Relaxed crystal structures

PbCu2TeSe2 (Imm2), relaxed in r2SCAN:
{"group": "Imm2", "cell": {"a": 4.15, "b": 12.759, "c": 5.911}, "sites": [["Cu", "4d", 0, 0.3172, 0], ["Pb", "2a", 0, 0, 0.0559], ["Te", "2b", 0, 0.5, 0.1997], ["Se", "4d", 0, 0.1898, 0.2924]]}

Cu2GeSe2S (Imm2), relaxed in r2SCAN:
{"group": "Imm2", "cell": {"a": 3.925, "b": 11.588, "c": 5.414}, "sites": [["Cu", "4d", 0, 0.3422, 0], ["Ge", "2a", 0, 0, 0.0031], ["S", "2b", 0, 0.5, 0.2472], ["Se", "4d", 0, 0.1694, 0.2485]]}

Cu2SnTeSe2 (Imm2), relaxed in r2SCAN:
{"group": "Imm2", "cell": {"a": 4.168, "b": 12.318, "c": 5.85}, "sites": [["Cu", "4d", 0, 0.3207, 0], ["Sn", "2a", 0, 0, 0.0647], ["Te", "2b", 0, 0.5, 0.2389], ["Se", "4d", 0, 0.1802, 0.2876]]}

Cu2SiTeSe2 (Imm2), relaxed in r2SCAN:
{"group": "Imm2", "cell": {"a": 4.014, "b": 11.749, "c": 5.72}, "sites": [["Cu", "4d", 0, 0.3255, 0], ["Si", "2a", 0, 0, 0.0672], ["Te", "2b", 0, 0.5, 0.2776], ["Se", "4d", 0, 0.1668, 0.2693]]}
